Relaxed surfaces of Ba2Pt3 (R-3m)

Miller indices refer to the conventional cell with roughly a = 5.5 Å, c = 14.7 Å. A slab's termination, or an adsorbate's site, needn't be the most stable one. Unless it was free, the lattice is the bulk crystal's, which may come from another functional.

A (0001) slab (6 Ba and 9 Pt atoms), relaxed in r2SCAN:
15
Lattice="5.4519 0 0 -2.726 4.7215 0 0 0 29.1786" pbc="T T F"
Ba 0 0 7.849
Pt 2.726 0.002 9.66
Pt 1.365 2.36 9.66
Pt 4.087 2.36 9.66
Ba 0 0 11.389
Ba 0 3.148 12.827
Pt 1.363 0.787 14.589
Pt 4.089 0.787 14.589
Pt 2.726 3.148 14.589
Ba 0 3.148 16.352
Ba 2.726 1.574 17.79
Pt 0 1.572 19.519
Pt -1.365 3.936 19.519
Pt 1.365 3.936 19.519
Ba 2.726 1.574 21.329

A (10-11) slab (12 Ba and 18 Pt atoms), relaxed in r2SCAN:
30
Lattice="5.8622 0 0 -0.7917 9.6533 0 0 0 29.2975" pbc="T T F"
Pt 2.122 8.106 8.169
Ba 4.813 9.48 8.487
Ba 2.289 5.135 8.595
Pt 4.025 2.537 10.24
Pt 5.24 4.922 10.243
Pt 2.825 0.117 10.25
Pt 0.675 7.319 10.288
Ba 0.998 2.549 11.535
Ba 3.534 7.372 11.665
Pt 4.174 0.89 12.443
Pt 0.809 5.723 12.455
Ba 3.903 4.065 12.979
Ba 0.597 8.965 12.987
Pt 5.494 1.75 14.631
Pt 0.872 4.161 14.649
Pt 3.407 8.987 14.649
Pt 2.112 6.571 14.666
Ba 3.703 4.257 16.318
Ba 0.355 9.009 16.31
Pt 0.934 2.599 16.843
Pt 3.431 7.432 16.855
Ba 4.072 0.949 17.633
Ba 0.745 5.772 17.762
Pt 1.068 1.003 19.01
Pt 4.781 8.205 19.047
Pt 2.365 3.4 19.054
Pt 3.581 5.784 19.057
Ba 5.317 3.186 20.703
Ba 2.001 8.495 20.81
Pt 5.483 0.216 21.129
